Relaxed structures from a DFT study of CH3CH(CH3)CH3 adsorbed on Al-terminated Al3Ti(110)

They can include metastable forms and reference structures, such as a clean host or a free molecule. Learned potentials proposed many of the starting structures, and made any amorphous part.

A slab (Al66C4H10Ti18), relaxed in rev-vdW-DF2 with the first 48 atoms held:
98
Lattice="10.842 0 0 -2.7105 12.9145 0 0 0 25" pbc="T T F"
Al 1.355 2.152 6
Al 4.066 2.152 6
Al 6.776 2.152 6
Al 9.487 2.152 6
Al -1.355 6.457 6
Al 1.355 6.457 6
Al 4.066 6.457 6
Al 6.776 6.457 6
Al -1.355 10.762 6
Al 1.355 10.762 6
Al 4.066 10.762 6
Al 6.776 10.762 6
Al 0 0 7.355
Ti 2.711 0 7.355
Al 5.421 0 7.355
Ti 8.132 0 7.355
Ti 0 4.305 7.355
Al 2.71 4.305 7.355
Ti 5.421 4.305 7.355
Al 8.132 4.305 7.355
Al 0 8.61 7.355
Ti 2.711 8.61 7.355
Al 5.421 8.61 7.355
Ti 8.131 8.61 7.355
Al 1.355 2.152 8.71
Al 4.066 2.152 8.71
Al 6.776 2.152 8.71
Al 9.487 2.152 8.71
Al -1.355 6.457 8.71
Al 1.355 6.457 8.71
Al 4.066 6.457 8.71
Al 6.776 6.457 8.71
Al -1.355 10.762 8.71
Al 1.355 10.762 8.71
Al 4.066 10.762 8.71
Al 6.776 10.762 8.71
Ti 0 0 10.066
Al 2.711 0 10.066
Ti 5.421 0 10.066
Al 8.132 0 10.066
Al 0 4.305 10.066
Ti 2.71 4.305 10.066
Al 5.421 4.305 10.066
Ti 8.132 4.305 10.066
Ti 0 8.61 10.066
Al 2.711 8.61 10.066
Ti 5.421 8.61 10.066
Al 8.131 8.61 10.066
Al 1.355 2.153 11.408
Al 4.066 2.153 11.405
Al 6.776 2.153 11.405
Al 9.486 2.152 11.409
Al -1.356 6.457 11.408
Al 1.355 6.457 11.409
Al 4.066 6.457 11.408
Al 6.776 6.457 11.409
Al -1.355 10.762 11.41
Al 1.355 10.762 11.405
Al 4.066 10.762 11.406
Al 6.776 10.762 11.409
Ti 2.71 0.001 12.781
Ti 8.13 0 12.782
Ti 0 4.305 12.783
Ti 5.421 4.305 12.782
Ti 2.71 8.61 12.782
Ti 8.131 8.61 12.783
Al -0.001 0 12.962
Al 5.42 0 12.961
Al 2.71 4.306 12.964
Al 8.131 4.305 12.964
Al -0.001 8.61 12.963
Al 5.421 8.61 12.963
Al 1.355 2.151 14.062
Al 4.065 2.153 14.055
Al 6.775 2.152 14.056
Al 9.486 2.151 14.063
Al -1.356 6.458 14.062
Al 1.355 6.459 14.063
Al 4.065 6.458 14.062
Al 6.776 6.458 14.063
Al -1.355 10.764 14.065
Al 1.354 10.762 14.056
Al 4.065 10.763 14.058
Al 6.775 10.764 14.064
H 5.307 0.013 16.157
C 5.297 0.047 17.266
H 3.123 0.274 17.327
H 4.012 1.816 17.319
H 6.561 1.829 17.34
H 7.467 0.296 17.36
H 1.703 10.966 17.425
H 3.484 10.974 17.439
C 4.027 0.781 17.699
C 6.552 0.794 17.719
C 2.589 11.52 17.777
H 3.962 0.83 18.799
H 6.601 0.843 18.82
H 2.58 11.498 18.88

A slab (Al66C4H10Ti18), relaxed in rev-vdW-DF2 with the first 48 atoms held:
98
Lattice="10.842 0 0 -2.7105 12.9145 0 0 0 25" pbc="T T F"
Al 1.355 2.152 6
Al 4.066 2.152 6
Al 6.776 2.152 6
Al 9.487 2.152 6
Al -1.355 6.457 6
Al 1.355 6.457 6
Al 4.066 6.457 6
Al 6.776 6.457 6
Al -1.355 10.762 6
Al 1.355 10.762 6
Al 4.066 10.762 6
Al 6.776 10.762 6
Al 0 0 7.355
Ti 2.711 0 7.355
Al 5.421 0 7.355
Ti 8.132 0 7.355
Ti 0 4.305 7.355
Al 2.71 4.305 7.355
Ti 5.421 4.305 7.355
Al 8.132 4.305 7.355
Al 0 8.61 7.355
Ti 2.711 8.61 7.355
Al 5.421 8.61 7.355
Ti 8.131 8.61 7.355
Al 1.355 2.152 8.71
Al 4.066 2.152 8.71
Al 6.776 2.152 8.71
Al 9.487 2.152 8.71
Al -1.355 6.457 8.71
Al 1.355 6.457 8.71
Al 4.066 6.457 8.71
Al 6.776 6.457 8.71
Al -1.355 10.762 8.71
Al 1.355 10.762 8.71
Al 4.066 10.762 8.71
Al 6.776 10.762 8.71
Ti 0 0 10.066
Al 2.711 0 10.066
Ti 5.421 0 10.066
Al 8.132 0 10.066
Al 0 4.305 10.066
Ti 2.71 4.305 10.066
Al 5.421 4.305 10.066
Ti 8.132 4.305 10.066
Ti 0 8.61 10.066
Al 2.711 8.61 10.066
Ti 5.421 8.61 10.066
Al 8.131 8.61 10.066
Al 1.355 2.152 11.408
Al 4.066 2.152 11.409
Al 6.776 2.152 11.408
Al 9.487 2.152 11.409
Al -1.355 6.457 11.409
Al 1.355 6.457 11.41
Al 4.066 6.457 11.406
Al 6.777 6.457 11.406
Al -1.355 10.762 11.409
Al 1.355 10.762 11.408
Al 4.066 10.763 11.405
Al 6.776 10.763 11.405
Ti 2.711 0 12.783
Ti 8.132 0 12.783
Ti 0 4.305 12.783
Ti 5.421 4.306 12.782
Ti 2.711 8.61 12.781
Ti 8.131 8.61 12.781
Al 0.001 0.001 12.964
Al 5.421 0.001 12.964
Al 2.71 4.305 12.963
Al 8.132 4.305 12.963
Al 0 8.61 12.962
Al 5.421 8.61 12.961
Al 1.355 2.153 14.062
Al 4.066 2.154 14.063
Al 6.776 2.153 14.062
Al 9.487 2.153 14.063
Al -1.356 6.459 14.064
Al 1.356 6.459 14.065
Al 4.066 6.458 14.057
Al 6.777 6.457 14.057
Al -1.355 10.761 14.063
Al 1.356 10.761 14.062
Al 4.066 10.762 14.057
Al 6.776 10.762 14.055
H 5.47 8.641 16.16
C 5.473 8.672 17.269
H 7.643 8.928 17.342
H 4.183 10.436 17.341
H 6.733 10.459 17.332
H 4.601 6.673 17.434
H 6.382 6.689 17.426
H 3.3 8.89 17.356
C 4.206 9.4 17.718
C 6.731 9.423 17.71
C 5.489 7.23 17.777
H 4.152 9.447 18.819
H 6.79 9.471 18.81
H 5.494 7.205 18.879

A slab (Al66C4H10Ti18), relaxed in rev-vdW-DF2 with the first 48 atoms held:
98
Lattice="10.842 0 0 -2.7105 12.9145 0 0 0 25" pbc="T T F"
Al 1.355 2.152 6
Al 4.066 2.152 6
Al 6.776 2.152 6
Al 9.487 2.152 6
Al -1.355 6.457 6
Al 1.355 6.457 6
Al 4.066 6.457 6
Al 6.776 6.457 6
Al -1.355 10.762 6
Al 1.355 10.762 6
Al 4.066 10.762 6
Al 6.776 10.762 6
Al 0 0 7.355
Ti 2.711 0 7.355
Al 5.421 0 7.355
Ti 8.132 0 7.355
Ti 0 4.305 7.355
Al 2.71 4.305 7.355
Ti 5.421 4.305 7.355
Al 8.132 4.305 7.355
Al 0 8.61 7.355
Ti 2.711 8.61 7.355
Al 5.421 8.61 7.355
Ti 8.131 8.61 7.355
Al 1.355 2.152 8.71
Al 4.066 2.152 8.71
Al 6.776 2.152 8.71
Al 9.487 2.152 8.71
Al -1.355 6.457 8.71
Al 1.355 6.457 8.71
Al 4.066 6.457 8.71
Al 6.776 6.457 8.71
Al -1.355 10.762 8.71
Al 1.355 10.762 8.71
Al 4.066 10.762 8.71
Al 6.776 10.762 8.71
Ti 0 0 10.066
Al 2.711 0 10.066
Ti 5.421 0 10.066
Al 8.132 0 10.066
Al 0 4.305 10.066
Ti 2.71 4.305 10.066
Al 5.421 4.305 10.066
Ti 8.132 4.305 10.066
Ti 0 8.61 10.066
Al 2.711 8.61 10.066
Ti 5.421 8.61 10.066
Al 8.131 8.61 10.066
Al 1.355 2.152 11.408
Al 4.066 2.152 11.409
Al 6.776 2.152 11.408
Al 9.487 2.152 11.409
Al -1.355 6.457 11.403
Al 1.355 6.457 11.406
Al 4.066 6.457 11.409
Al 6.776 6.457 11.409
Al -1.355 10.763 11.405
Al 1.355 10.763 11.407
Al 4.066 10.762 11.409
Al 6.776 10.762 11.409
Ti 2.71 0 12.782
Ti 8.131 0 12.783
Ti 0 4.305 12.782
Ti 5.421 4.305 12.783
Ti 2.71 8.609 12.781
Ti 8.132 8.609 12.781
Al 0 0 12.964
Al 5.421 -0.001 12.963
Al 2.711 4.304 12.962
Al 8.131 4.303 12.963
Al 0 8.609 12.961
Al 5.42 8.609 12.962
Al 1.355 2.152 14.062
Al 4.065 2.152 14.062
Al 6.776 2.152 14.062
Al 9.487 2.153 14.063
Al -1.356 6.456 14.053
Al 1.355 6.456 14.056
Al 4.065 6.458 14.063
Al 6.776 6.459 14.064
Al -1.355 10.761 14.057
Al 1.355 10.761 14.059
Al 4.065 10.761 14.064
Al 6.776 10.76 14.062
H -0.219 8.484 16.156
H 1.833 7.667 17.32
C -0.194 8.486 17.265
H 1.772 9.443 17.313
H -0.344 6.306 17.386
H 8.926 7.147 17.409
H -2.003 9.704 17.396
H -0.492 10.65 17.377
C 1.272 8.538 17.696
C -0.958 9.721 17.745
C -0.87 7.203 17.752
H 1.356 8.545 18.795
H -0.972 9.768 18.846
H -0.876 7.16 18.853

A slab (Al66C4H10Ti18), relaxed in rev-vdW-DF2 with the first 48 atoms held:
98
Lattice="10.842 0 0 -2.7105 12.9145 0 0 0 25" pbc="T T F"
Al 1.355 2.152 6
Al 4.066 2.152 6
Al 6.776 2.152 6
Al 9.487 2.152 6
Al -1.355 6.457 6
Al 1.355 6.457 6
Al 4.066 6.457 6
Al 6.776 6.457 6
Al -1.355 10.762 6
Al 1.355 10.762 6
Al 4.066 10.762 6
Al 6.776 10.762 6
Al 0 0 7.355
Ti 2.711 0 7.355
Al 5.421 0 7.355
Ti 8.132 0 7.355
Ti 0 4.305 7.355
Al 2.71 4.305 7.355
Ti 5.421 4.305 7.355
Al 8.132 4.305 7.355
Al 0 8.61 7.355
Ti 2.711 8.61 7.355
Al 5.421 8.61 7.355
Ti 8.131 8.61 7.355
Al 1.355 2.152 8.71
Al 4.066 2.152 8.71
Al 6.776 2.152 8.71
Al 9.487 2.152 8.71
Al -1.355 6.457 8.71
Al 1.355 6.457 8.71
Al 4.066 6.457 8.71
Al 6.776 6.457 8.71
Al -1.355 10.762 8.71
Al 1.355 10.762 8.71
Al 4.066 10.762 8.71
Al 6.776 10.762 8.71
Ti 0 0 10.066
Al 2.711 0 10.066
Ti 5.421 0 10.066
Al 8.132 0 10.066
Al 0 4.305 10.066
Ti 2.71 4.305 10.066
Al 5.421 4.305 10.066
Ti 8.132 4.305 10.066
Ti 0 8.61 10.066
Al 2.711 8.61 10.066
Ti 5.421 8.61 10.066
Al 8.131 8.61 10.066
Al 1.355 2.152 11.408
Al 4.066 2.153 11.409
Al 6.776 2.152 11.408
Al 9.486 2.153 11.409
Al -1.355 6.456 11.404
Al 1.355 6.457 11.406
Al 4.065 6.457 11.408
Al 6.776 6.457 11.409
Al -1.356 10.763 11.405
Al 1.355 10.762 11.406
Al 4.065 10.763 11.41
Al 6.776 10.762 11.409
Ti 2.711 -0.001 12.782
Ti 8.132 0 12.784
Ti 0 4.305 12.783
Ti 5.421 4.305 12.783
Ti 2.71 8.609 12.782
Ti 8.132 8.609 12.78
Al 0 0 12.963
Al 5.422 -0.001 12.963
Al 2.711 4.304 12.964
Al 8.132 4.304 12.964
Al 0 8.61 12.961
Al 5.421 8.61 12.962
Al 1.356 2.152 14.062
Al 4.066 2.151 14.063
Al 6.777 2.152 14.062
Al 9.487 2.152 14.063
Al -1.355 6.457 14.054
Al 1.355 6.458 14.059
Al 4.066 6.458 14.062
Al 6.777 6.458 14.062
Al -1.355 10.763 14.056
Al 1.356 10.762 14.057
Al 4.066 10.761 14.065
Al 6.778 10.76 14.064
H -0.237 8.615 16.156
H -1.372 6.718 17.331
H 1.172 6.915 17.335
H 8.458 8.184 17.343
H 1.947 8.518 17.346
C -0.236 8.586 17.265
H -1.279 10.503 17.418
H 0.497 10.642 17.427
C -1.439 7.752 17.709
C 1.079 7.947 17.712
C -0.35 10.026 17.77
H -1.492 7.701 18.809
H 1.139 7.906 18.812
H -0.359 10.052 18.872

A slab (Al66C4H10Ti18), relaxed in rev-vdW-DF2 with the first 48 atoms held:
98
Lattice="10.842 0 0 -2.7105 12.9145 0 0 0 25" pbc="T T F"
Al 1.355 2.152 6
Al 4.066 2.152 6
Al 6.776 2.152 6
Al 9.487 2.152 6
Al -1.355 6.457 6
Al 1.355 6.457 6
Al 4.066 6.457 6
Al 6.776 6.457 6
Al -1.355 10.762 6
Al 1.355 10.762 6
Al 4.066 10.762 6
Al 6.776 10.762 6
Al 0 0 7.355
Ti 2.711 0 7.355
Al 5.421 0 7.355
Ti 8.132 0 7.355
Ti 0 4.305 7.355
Al 2.71 4.305 7.355
Ti 5.421 4.305 7.355
Al 8.132 4.305 7.355
Al 0 8.61 7.355
Ti 2.711 8.61 7.355
Al 5.421 8.61 7.355
Ti 8.131 8.61 7.355
Al 1.355 2.152 8.71
Al 4.066 2.152 8.71
Al 6.776 2.152 8.71
Al 9.487 2.152 8.71
Al -1.355 6.457 8.71
Al 1.355 6.457 8.71
Al 4.066 6.457 8.71
Al 6.776 6.457 8.71
Al -1.355 10.762 8.71
Al 1.355 10.762 8.71
Al 4.066 10.762 8.71
Al 6.776 10.762 8.71
Ti 0 0 10.066
Al 2.711 0 10.066
Ti 5.421 0 10.066
Al 8.132 0 10.066
Al 0 4.305 10.066
Ti 2.71 4.305 10.066
Al 5.421 4.305 10.066
Ti 8.132 4.305 10.066
Ti 0 8.61 10.066
Al 2.711 8.61 10.066
Ti 5.421 8.61 10.066
Al 8.131 8.61 10.066
Al 1.355 2.153 11.409
Al 4.065 2.152 11.404
Al 6.776 2.152 11.403
Al 9.487 2.153 11.41
Al -1.355 6.457 11.409
Al 1.355 6.457 11.41
Al 4.065 6.457 11.405
Al 6.776 6.457 11.405
Al -1.355 10.762 11.408
Al 1.355 10.761 11.408
Al 4.066 10.762 11.409
Al 6.776 10.763 11.408
Ti 8.131 -0.001 12.782
Ti 0 4.305 12.784
Ti 5.42 4.304 12.781
Ti 2.71 8.61 12.782
Ti 8.131 8.611 12.782
Ti -0.001 12.913 12.782
Al 0 0 12.962
Al 2.711 4.305 12.967
Al 8.13 4.304 12.969
Al -0.001 8.609 12.962
Al 5.421 8.614 12.962
Al 2.71 12.909 12.962
Al 4.064 2.145 14.052
Al 6.777 2.144 14.053
Al 1.354 2.152 14.063
Al 9.486 2.151 14.065
Al -1.356 6.458 14.064
Al 1.355 6.457 14.065
Al 4.064 6.463 14.054
Al 6.776 6.464 14.056
Al -1.356 10.762 14.062
Al 1.354 10.761 14.062
Al 4.065 10.762 14.064
Al 6.776 10.763 14.062
H 5.503 4.264 16.187
H 3.378 3.358 17.123
H 3.378 5.138 17.145
C 5.369 4.247 17.287
H 5.577 2.072 17.376
H 5.581 6.417 17.441
H 7.111 2.957 17.575
C 3.866 4.243 17.565
H 7.113 5.523 17.614
C 6.035 2.975 17.813
C 6.037 5.501 17.852
H 3.666 4.229 18.649
H 5.933 2.902 18.909
H 5.935 5.542 18.949
